Relaxed structures: amorphous As20Te53S27

A learned potential made each cell by melting and quenching, and DFT then relaxed it at 0 K.

A cell of the glass, with its volume free (20 As, 27 S and 53 Te atoms), relaxed in r2SCAN+rVV10:
100
Lattice="14.641 0 0 0 14.641 0 0 0 14.641" pbc="T T T"
Te 3.915 1.337 0.031
Te 3.466 6.329 0.437
As 13.659 8.241 0.433
S 7.065 4.044 0.737
S 10.536 3.321 0.905
Te 13.9 4.434 0.925
As 8.469 2.357 1.239
Te 11.947 6.436 1.17
Te 1.876 12.619 1.168
Te 1.445 1.641 1.33
Te 7.508 8.098 1.318
As 2.581 8.728 1.385
S 12.84 10.038 1.554
Te 10.468 9.409 1.798
As 7.868 11.633 1.957
As 11.156 12.912 1.957
S 5.788 12.61 2.24
S 8.983 13.607 2.224
S 12.222 0.149 2.564
Te 5.2 1.059 2.622
Te 1.952 3.975 2.767
S 4.229 9.208 2.868
S 1.33 7.76 3.07
Te 7.197 6.656 3.608
Te 4.651 3.525 3.651
Te 2.881 13.608 3.707
Te 8.57 2.709 3.861
Te 9.659 5.336 4.033
S 7.712 10.831 4.064
Te 1.155 11.414 4.327
As 5.695 11.977 4.417
Te 14.565 1.867 4.546
Te 10.536 8.42 4.564
As 2.899 8.459 4.595
As 11.567 0.036 4.783
S 4.012 6.449 4.848
S 10.903 12.48 4.926
Te 13.112 9.177 5.077
Te 12.585 3.719 5.187
Te 7.243 13.83 5.594
S 13.568 0.008 5.82
Te 14.198 5.663 6.425
Te 12.281 11.32 6.61
Te 2.886 3.573 6.867
Te 3.167 14.378 6.899
Te 5.688 1.055 6.975
Te 7.924 5.207 7.026
As 3.754 11.839 7.04
As 3.715 6.215 7.12
S 5.65 8.957 7.117
Te 1.084 11.76 7.078
Te 9.215 2.269 7.274
S 1.908 7.42 7.358
Te 8.536 10.604 7.628
As 10.496 5.424 7.976
Te 10.45 14.539 8.162
Te 0.617 4.024 8.352
S 10.645 7.655 8.422
As 7.417 8.403 8.471
As 4.425 9.384 9.058
S 6.939 4.734 9.249
S 4.382 11.699 9.18
As 12.544 1.034 9.364
Te 13.057 10.018 9.615
S 13.339 13.531 9.564
Te 10.248 11.133 9.699
As 12.474 7.479 9.76
S 1.41 0.922 9.887
Te 8.434 2.997 10.079
S 10.229 4.811 10.117
Te 6.209 0.717 10.202
Te 1.163 8.642 10.214
Te 4.331 3.248 10.43
S 6.25 9.023 10.361
Te 8.553 13.43 10.513
Te 2.809 6.168 10.745
As 0.676 13.555 10.657
S 11.308 1.303 11.265
Te 13.517 4.378 11.449
Te 2.258 2.096 11.887
Te 9.086 8.254 12.08
As 11.55 7.142 12.176
As 3.778 10.468 12.228
S 3.671 12.761 12.293
Te 4.576 7.141 12.656
Te 1.284 9.759 12.74
Te 7.421 11.98 12.732
S 0.105 14.333 12.727
Te 6.322 3.749 12.759
As 12.477 2.422 12.89
S 12.771 8.843 12.998
Te 6.841 1.002 13.05
Te 9.871 10.841 13.319
Te 0.796 5.286 13.375
Te 13.511 12.388 13.422
S 10.547 3.522 13.507
Te 8.25 6.2 14
Te 11.082 13.633 14.016
S 4.63 10.372 14.325
As 4.221 12.695 14.506

A cell of the glass, with its volume free (20 As, 27 S and 53 Te atoms), relaxed in r2SCAN+rVV10:
100
Lattice="14.6747 0 0 0 14.6747 0 0 0 14.6747" pbc="T T T"
Te 12.424 4.081 0.152
Te 6.966 10.314 0.301
As 3.436 0.975 0.55
As 11.221 10.468 0.77
Te 5.662 4.666 1.432
Te 3.17 12.159 1.424
As 0.657 8.063 1.506
S 10.097 8.704 1.582
As 11.601 7.022 1.84
S 9.977 12.096 1.752
S 2.853 2.672 1.922
Te 8.302 5.388 1.923
S 13.444 0.26 2.094
S 1.578 6.022 2.081
S 4.533 7.825 2.196
Te 7.328 1.076 2.446
S 13.369 8.2 2.657
S 6.924 10.105 2.751
Te 11.864 1.762 3.113
S 1.563 9.06 3.34
As 4.66 9.83 3.289
As 7.136 13.169 3.27
Te 1.245 12.26 3.412
Te 0.689 0.242 3.632
As 4.273 2.066 3.648
As 2.913 7.119 3.641
As 9.993 11.239 3.878
Te 7.955 7.373 4.146
Te 8.95 3.418 4.234
Te 4.969 4.534 4.2
S 12.121 11.921 4.261
Te 0.326 4.122 4.525
S 5.296 13.158 4.587
Te 12.415 5.127 4.814
S 8.835 13.038 4.774
S 2.786 1.732 5.316
S 11.546 8.725 5.397
S 4.675 9.017 5.382
As 13.162 10.305 5.473
Te 12.072 0.639 5.595
Te 9.364 5.708 5.879
S 6.274 1.434 6.19
S 0.157 7.587 6.279
Te 7.284 9.327 6.418
As 12.708 7.074 6.647
Te 2.297 10.67 6.602
Te 14.621 2.449 6.721
As 6.039 13.811 6.678
Te 10.014 2.126 6.8
As 4.291 1.817 7.194
Te 0.488 12.705 7.266
S 5.076 6.394 7.52
Te 9.847 10.067 7.534
S 4.042 14.274 7.659
S 2.08 5.217 7.841
Te 12.959 11.23 8
Te 9.578 14.028 8.141
Te 4.599 11.019 8.188
Te 12.875 3.977 8.256
As 6.982 7.315 8.362
Te 7.701 3.606 8.509
Te 1.098 8.51 8.497
As 2.237 3.377 9.12
As 3.505 6.441 9.162
Te 8.768 11.604 9.59
Te 13.459 0.94 9.794
Te 11.519 7.946 10.044
Te 5.73 2.083 10.11
S 5.975 8.313 10.097
As 8.959 0.883 10.184
S 3.795 4.361 10.408
Te 3.599 12.17 10.481
S 6.937 14.638 10.5
Te 14.501 3.624 10.694
Te 11.097 5.327 10.843
Te 8.345 4.967 10.904
Te 14.481 13.359 10.935
Te 0.284 7.07 11.136
Te 1.76 10.11 11.149
Te 3.31 0.669 11.318
Te 7.849 9.189 11.503
S 10.019 14.461 11.928
Te 12.534 9.385 12.166
As 11.223 1.669 12.325
Te 3.721 8.914 12.759
As 12.706 13.248 12.903
Te 10.187 10.765 12.989
Te 5.566 6.095 13.142
Te 2.207 6.548 13.135
Te 3.684 2.727 13.167
Te 1.073 3.599 13.499
Te 8.102 7.044 13.516
S 12.827 0.738 13.613
As 1.888 12.902 13.921
Te 6.23 12.874 14.158
Te 9.906 2.916 14.371
S 12.22 6.457 14.377
S 1.384 0.335 14.573
Te 14.227 11.916 14.608
Te 8.224 0.087 14.661

A cell of the glass, with its volume free (20 As, 27 S and 53 Te atoms), relaxed in r2SCAN+rVV10:
100
Lattice="14.6565 0 0 0 14.6565 0 0 0 14.6565" pbc="T T T"
Te 10.508 4.396 0.26
S 14.163 0.177 0.404
As 3.071 11.969 0.467
Te 13.747 3.87 0.758
S 12.813 7.642 0.887
As 5.491 8.173 0.961
As 8.085 0.344 1.081
S 6.352 3.318 1.079
S 6.46 10.191 1.113
Te 9.376 12.621 1.162
S 7.466 6.98 1.302
Te 1.717 3.013 1.37
Te 1.605 6.949 1.407
As 12.641 1.41 1.529
As 10.851 8.576 1.68
S 2.743 13.908 1.784
As 14.409 8.838 2.019
As 0.458 13.497 1.985
S 6.1 14.266 1.968
Te 11.284 13.69 2.885
As 5.669 4.324 3.01
S 11.676 10.194 3.013
S 10.644 7.165 3.445
Te 4.673 8.668 3.427
Te 13.307 4.951 3.534
S 14.641 0.364 3.622
Te 10.805 3.468 3.563
S 4.193 2.747 3.799
Te 2.785 6.571 3.919
S 14.124 8.131 4.167
S 1.902 11.476 4.193
Te 9.844 0.91 4.329
Te 1.089 3.87 4.268
As 4.074 12.005 4.252
S 7.273 3.482 4.38
As 5.991 1.559 4.557
As 11.937 8.589 4.699
Te 7.123 7.313 4.943
Te 7.824 10.087 5.029
S 4.02 14.123 5.191
S 13.392 12.454 5.534
Te 7.862 13.327 5.539
As 0.497 13.914 5.53
S 12.836 6.006 6.115
S 9.071 6.302 6.134
As 2.103 10.372 6.336
S 4.282 10.933 6.321
S 5.725 1.558 6.857
As 5.409 13.971 7
Te 14.206 1.13 7.262
As 11.545 4.601 7.284
Te 5.013 7.787 7.311
S 13.728 9.556 7.265
Te 2.215 1.846 7.374
Te 4.933 5.054 7.36
Te 10.647 1.081 7.476
Te 9.769 12.936 7.545
Te 8.759 9.953 7.618
As 13.794 11.769 7.664
S 1.396 12.043 7.776
Te 0.853 5.448 7.993
As 8.57 6.537 8.29
Te 7.206 4.241 8.828
As 12.107 8.926 8.772
Te 2.748 8.776 8.859
S 10.641 5.929 8.952
Te 13.454 3.965 9.085
Te 3.065 14.569 9.219
Te 6.477 10.502 9.377
Te 7.208 0.166 9.708
S 13.575 7.875 10.14
Te 11.648 11.224 10.059
Te 11.16 1.427 10.206
Te 2.105 4.143 10.151
Te 4.889 1.228 10.841
Te 3.554 10.631 10.777
Te 7.498 12.428 11.037
Te 9.985 9.325 11.242
Te 9.077 2.998 11.269
Te 13.812 13.795 11.403
Te 2.475 6.459 11.678
Te 14.52 1.757 11.826
Te 6.046 4.718 11.907
Te 10.688 5.069 12.167
Te 6.634 7.402 12.202
Te 12.653 8.067 12.387
Te 11.416 13.437 12.861
Te 0.165 6.171 13.107
Te 3.202 9.277 13.145
Te 2.251 2.079 13.181
Te 0.064 10.544 13.286
S 7.2 0.363 13.654
Te 7.932 10.13 13.798
S 1.372 12.583 13.755
S 4.752 12.719 13.784
As 8.517 7.479 14.074
Te 10.902 1.591 14.164
Te 4.61 4.312 14.362
As 5.109 0.139 14.635
Te 12.406 11.472 14.596

A cell of the glass, with its volume free (20 As, 27 S and 53 Te atoms), relaxed in r2SCAN+rVV10:
100
Lattice="14.627 0 0 0 14.627 0 0 0 14.627" pbc="T T T"
Te 1.412 6.292 0.023
Te 0.521 1.982 0.087
Te 5.336 7.931 0.472
Te 12.234 13.119 0.634
Te 3.798 13.73 0.902
Te 6.063 1.736 1.04
Te 11.489 1.179 1.133
Te 7.629 4.121 1.132
Te 4.085 10.621 1.133
Te 9.715 7.015 1.24
Te 3.849 5.859 1.461
Te 0.252 4.33 1.578
S 8.624 13.494 1.721
Te 1.62 0.358 2.08
As 0.83 9.368 2.39
Te 8.257 8.772 2.689
Te 12.851 9.064 2.811
S 0.73 11.615 2.922
As 9.584 0.542 2.967
As 5.96 13.973 3.249
Te 11.954 6.158 3.323
Te 10.731 3.523 3.631
As 13.009 14.466 3.581
Te 8.099 4.341 3.82
Te 5.875 7.15 3.891
S 13.617 2.03 4.021
S 6.195 11.794 4.137
S 3.242 3.294 4.216
S 1.725 8.452 4.262
S 4.153 0.045 4.437
Te 3.791 9.765 4.351
S 10.903 14.024 4.398
Te 2.07 11.985 4.85
S 7.598 0.083 4.911
Te 14.207 5.513 5.107
Te 9.655 9.429 5.064
As 4.908 2.042 5.186
Te 12.394 10.357 5.307
As 3.46 5.154 5.51
S 14.066 13.892 5.573
As 0.345 1.354 5.749
As 7.533 12.614 5.794
Te 6.81 7.892 6.381
As 12.073 3.337 6.615
S 5.438 4.623 6.588
S 10.284 1.95 6.85
Te 9.079 6.231 7.117
Te 0.482 10.557 7.122
S 4.002 1.533 7.215
S 2.343 4.58 7.448
Te 13.582 6.822 7.415
S 5.913 13.032 7.422
S 13.893 2.262 7.547
As 6.818 0.376 8.054
Te 1.481 13.044 8.125
As 4.245 3.572 8.229
Te 4.101 7.603 8.421
Te 11.305 11.488 8.445
S 8.836 13.935 8.504
Te 11.763 5.052 8.68
Te 7.794 10.271 8.683
Te 12.432 14.053 8.809
As 10.271 0.997 8.919
Te 8.098 4.212 8.94
Te 9.595 8.244 9.407
Te 13.448 10.002 9.424
Te 1.351 0.958 10.018
Te 5.575 9.384 10.048
Te 1.886 8.001 10.136
Te 2.867 11.976 10.328
Te 5.61 0.365 10.432
As 7.15 6.252 10.459
S 5.155 5.261 11.117
Te 13.082 1.556 11.182
Te 2.173 3.652 11.157
Te 7.45 2.122 11.46
S 10.21 9.621 11.553
S 13.69 12.428 11.706
S 10.834 2.515 11.902
As 7.844 12.353 11.856
Te 2.506 14.126 12.103
S 9.806 13.347 12.163
Te 14.184 4.027 12.307
Te 10.754 6.544 12.38
S 8.102 6.005 12.456
Te 13.662 7.231 12.46
Te 3.393 8.212 12.518
As 0.18 10.553 12.469
As 5.966 3.996 12.76
As 8.364 9.993 12.812
Te 4.397 10.856 12.946
As 11.081 11.742 13.254
Te 3.698 2.747 13.353
As 14.409 13.605 13.523
Te 11.312 4.092 13.64
S 13.332 9.325 13.685
S 6.66 13.198 13.693
S 0.815 11.761 14.327
As 8.04 0.151 14.551
S 9.522 10.791 14.563

A cell of the glass, with its volume free (20 As, 27 S and 53 Te atoms), relaxed in r2SCAN+rVV10:
100
Lattice="14.7515 0 0 0 14.7515 0 0 0 14.7515" pbc="T T T"
S 3.839 13.347 0.109
Te 14.425 0.423 0.273
Te 14.003 4.18 0.308
Te 8.301 0.124 0.424
S 6.901 11.802 0.358
Te 10.823 7.404 0.675
Te 10.179 2.12 0.771
As 13.036 8.802 0.78
S 0.614 11.423 0.874
As 8.098 10.039 1.105
As 13.609 12.845 1.225
Te 7.758 5.484 1.303
Te 5.032 1.775 1.595
As 5.069 11.102 1.611
S 1.482 0.845 1.972
Te 12.138 5.333 2.097
S 6.3 9.282 2.312
S 12.682 10.1 2.631
Te 2.917 9.138 2.724
S 9.231 11.261 2.678
Te 5.19 4.042 3.089
As 1.118 11.053 3.091
S 2.591 12.711 3.444
S 13.863 13.347 3.424
Te 1.258 5.336 3.466
As 10.644 9.719 3.569
Te 9.077 2.719 3.832
As 1.076 14.432 3.807
Te 11.418 1.171 3.934
Te 13.604 3.002 3.962
Te 6.167 13.918 4.135
S 5.587 7.017 4.729
Te 9.829 6.478 4.782
Te 3.102 3.911 5.004
Te 0.144 7.359 5.001
S 11.216 11.017 5.323
Te 2.436 8.913 5.448
Te 4.068 0.49 5.585
As 7.111 8.559 5.584
Te 8.369 14.485 5.572
Te 8.803 4.246 6.107
Te 5.452 10.781 6.234
Te 13.045 4.148 6.422
As 5.579 5.883 6.664
S 13.19 14.127 6.745
Te 11.478 7.451 6.751
Te 9.95 9.855 7.066
Te 1.966 12.936 7.135
As 0.434 0.38 7.205
Te 5.677 2.032 7.248
S 0.276 11.214 7.163
As 0.827 5.095 7.307
S 7.112 7.407 7.521
Te 8.149 12.404 7.504
Te 11.449 0.83 7.705
Te 3.41 6.898 7.955
S 1.545 3.503 8.77
S 14.308 6.288 8.826
Te 4.764 10.19 8.864
Te 8.505 2.454 9.056
As 4.331 0.873 9.221
As 0.574 8.283 9.182
S 13.274 9.289 9.228
As 14.007 11.429 9.158
Te 10.176 13.612 9.181
As 14.292 2.578 9.371
S 0.412 0.501 9.48
S 11.554 4.474 9.63
S 5.784 13.932 9.648
Te 9.237 4.988 10.066
Te 7.968 9.454 10.083
As 4.116 12.491 10.115
Te 3.987 5.595 10.344
S 1.06 11.385 10.513
Te 10.36 8.087 10.752
S 4.545 2.23 10.989
Te 12.627 13.244 11.123
S 0.949 8.116 11.462
Te 8.324 1.229 11.552
S 14.049 2.86 11.651
As 12.178 4.191 11.814
As 0.494 5.924 11.784
Te 4.213 7.884 11.852
Te 8.892 11.522 11.959
S 5.044 11.604 12.005
S 13.034 6.273 12.182
Te 0.421 12.975 12.354
Te 6.686 3.208 12.552
Te 6.879 7.703 12.562
Te 4.299 0.212 12.881
As 10.144 9.421 13.043
Te 11.824 0.183 13.143
Te 12.555 10.385 13.436
As 3.242 11.738 13.446
Te 9.075 4.199 13.883
Te 3.301 2.416 14.219
Te 1.234 5.947 14.389
Te 5.566 6.077 14.536
Te 10.286 12.981 14.47
S 3.937 9.95 14.692

A cell of the glass, with its volume free (20 As, 27 S and 53 Te atoms), relaxed in r2SCAN+rVV10:
100
Lattice="14.6913 0 0 0 14.6913 0 0 0 14.6913" pbc="T T T"
S 6.614 1.362 0.124
S 10.431 7.228 0.182
S 12.639 3.989 0.491
S 5.546 4.462 0.487
S 7.166 7.831 0.593
S 14.528 1.375 0.662
As 3.557 5.528 0.8
Te 3.479 12.11 0.774
As 12.285 1.754 0.978
As 0.183 3.593 1.016
S 12.614 13.114 0.956
Te 3.344 0.98 1.195
Te 12.811 8.838 1.235
S 9.544 14.247 1.332
As 9.12 8.556 1.433
As 3.891 8.62 1.503
Te 0.374 10.439 1.849
S 1.758 8.545 2.445
Te 4.923 13.767 2.503
S 4.317 6.695 2.648
As 10.926 12.927 2.575
Te 6.831 10.993 3.012
Te 2.727 2.754 3.224
Te 8.221 5.465 3.166
S 13.956 2.43 3.68
Te 5.346 3.47 3.807
Te 9.874 3.351 4.015
Te 0.426 13.932 4.035
S 11.506 14.624 3.964
Te 11.724 5.711 4.406
Te 4.795 9.764 4.402
Te 11.455 9.873 4.374
Te 1.369 5.626 4.51
Te 13.655 8.045 4.726
Te 8.324 12.337 4.875
Te 7.666 0.499 4.968
Te 1.705 11.724 5.01
Te 8.342 7.384 5.16
Te 13.968 3.984 5.36
As 12.887 13.622 5.493
Te 5.562 2.092 6.18
Te 5.842 7.797 6.195
Te 3.476 13.236 6.534
S 12.771 0.88 6.642
Te 10.435 4.136 6.811
Te 10.952 10.957 6.877
Te 9.282 14.475 7.302
Te 1.857 6.393 7.36
Te 13.973 8.478 7.44
Te 3.89 4.37 7.744
Te 1.178 1.789 7.818
Te 6.027 11.99 7.898
S 14.512 12.428 8.055
Te 11.181 8.362 8.327
Te 8.944 2.345 8.646
As 13.662 0.391 8.681
Te 6.13 5.642 8.698
Te 4.537 9.891 8.799
As 2.262 13.715 8.857
Te 11.853 5.517 9.119
Te 8.596 11.374 9.273
S 11.079 14.01 9.376
S 4.103 0.334 9.554
S 12.705 2.326 9.645
Te 8.38 8.688 9.744
As 13.311 11.601 9.698
S 2.429 7.287 9.762
As 2.812 2.175 9.925
As 10.847 1.312 10.381
Te 9.455 5.016 10.381
Te 2.949 11.54 10.432
S 0.692 4.403 10.459
Te 0.428 9.803 10.607
As 5.164 6.714 11.027
As 1.872 6.026 11.537
S 1.576 1.256 11.649
Te 13.118 7.789 11.574
Te 8.318 13.159 11.609
Te 13.313 13.381 11.697
S 3.938 4.973 11.763
S 6.542 2.833 11.921
Te 5.644 13.051 11.98
As 0.141 2.95 12.168
S 6.985 6.21 12.32
Te 11.107 4.373 12.624
As 9.943 7.902 12.69
As 7.445 8.312 13.046
S 10.71 9.998 12.955
Te 1.064 13.095 12.954
As 8.107 1.813 13.15
Te 0.718 10.389 13.499
S 11.59 1.072 13.608
As 5.051 2.661 13.825
S 1.392 3.983 13.779
Te 5.324 10.972 13.823
Te 14.208 7.293 14.037
S 3.647 7.419 14.227
As 10.922 13.679 14.226
Te 9.086 3.956 14.403
Te 9.255 10.828 14.677
